Relaxed structures: In0.5625Al0.125Ga0.3125As/In0.5Al0.5As0.9375P0.0625 on InP(001)

Each layer is strained to the substrate's lattice, and an alloy is one quasirandom cell.

A superlattice of the two layers (Al12As47Ga9In27P), relaxed in r2SCAN:
96
Lattice="8.3226 0 0 0 8.3226 0 0 0 35.1979" pbc="T T T"
Ga 0.033 4.202 0.738
Ga 4.13 4.193 0.741
In 0.029 8.285 0.749
Ga 4.124 8.286 0.752
As 6.241 4.187 2.041
As 2.084 4.253 2.14
As 6.131 8.304 2.147
As 2.186 8.219 2.247
In 2.114 2.109 3.644
In 6.195 2.119 3.645
Ga 2.122 6.201 3.652
In 6.204 6.208 3.689
As 0.005 2.076 5.144
As 0.119 6.24 5.067
As 4.042 6.129 5.191
As 4.142 2.185 5.265
In 0.068 4.177 6.672
Al 4.107 4.172 6.676
In 0.074 8.302 6.674
In 4.102 8.303 6.678
As 6.142 4.178 8.02
As 6.251 8.316 8.138
As 2.197 4.167 8.235
As 2.087 0.003 8.353
In 6.209 2.124 9.634
Al 2.113 6.212 9.646
In 6.208 6.208 9.638
Ga 2.115 2.12 9.652
As 0.096 6.137 11.03
As 0.104 2.185 11.054
As 4.063 6.243 11.137
As 4.056 2.081 11.158
Ga 0.056 4.176 12.484
Ga 4.113 4.175 12.494
In 0.049 8.309 12.499
Ga 4.105 8.308 12.508
As 6.245 4.151 13.762
As 6.133 0.014 13.872
As 2.085 4.242 13.915
As 2.186 8.23 14.024
In 2.114 2.11 15.435
In 6.197 2.12 15.416
Ga 2.124 6.2 15.406
In 6.205 6.207 15.373
As 0.094 6.238 16.787
As 8.32 2.076 16.929
As 4.074 6.129 16.909
As 4.151 2.187 17.047
In 0.036 4.202 18.428
Al 4.129 4.198 18.427
In 0.04 8.274 18.426
In 4.129 8.281 18.429
As 6.134 4.19 19.823
As 2.195 4.262 19.936
As 6.245 8.308 19.94
As 2.084 8.227 20.054
In 6.197 2.123 21.431
Al 2.114 6.209 21.435
In 2.121 2.118 21.457
In 6.202 6.21 21.465
As 0.112 6.127 22.845
As 8.314 2.189 22.955
As 4.04 6.24 22.965
As 4.166 2.08 23.091
Al 0.032 4.192 24.34
In 0.037 8.288 24.342
Al 4.13 4.2 24.363
Al 4.129 8.281 24.369
As 6.25 4.286 25.643
As 2.073 4.17 25.754
As 6.145 8.206 25.754
As 2.184 8.315 25.866
Al 2.107 2.113 27.141
In 6.203 2.117 27.133
Al 2.061 6.212 27.169
Al 6.262 6.211 27.166
P 0.001 6.237 28.408
As 0.103 2.077 28.52
As 4.161 6.13 28.511
As 4.043 2.186 28.635
In 0.036 4.231 29.995
Al 4.129 4.2 30.026
In 0.038 8.244 29.991
In 4.126 8.281 30.03
As 6.144 4.164 31.403
As 6.255 0.005 31.521
As 2.186 4.289 31.519
As 2.069 8.203 31.638
In 2.1 2.119 33.004
In 6.211 2.123 33.038
Al 2.109 6.207 33.046
In 6.206 6.208 33.02
As 0.087 6.135 34.435
As 4.068 6.24 34.539
As 4.134 2.077 34.642
As 0.013 2.188 34.555
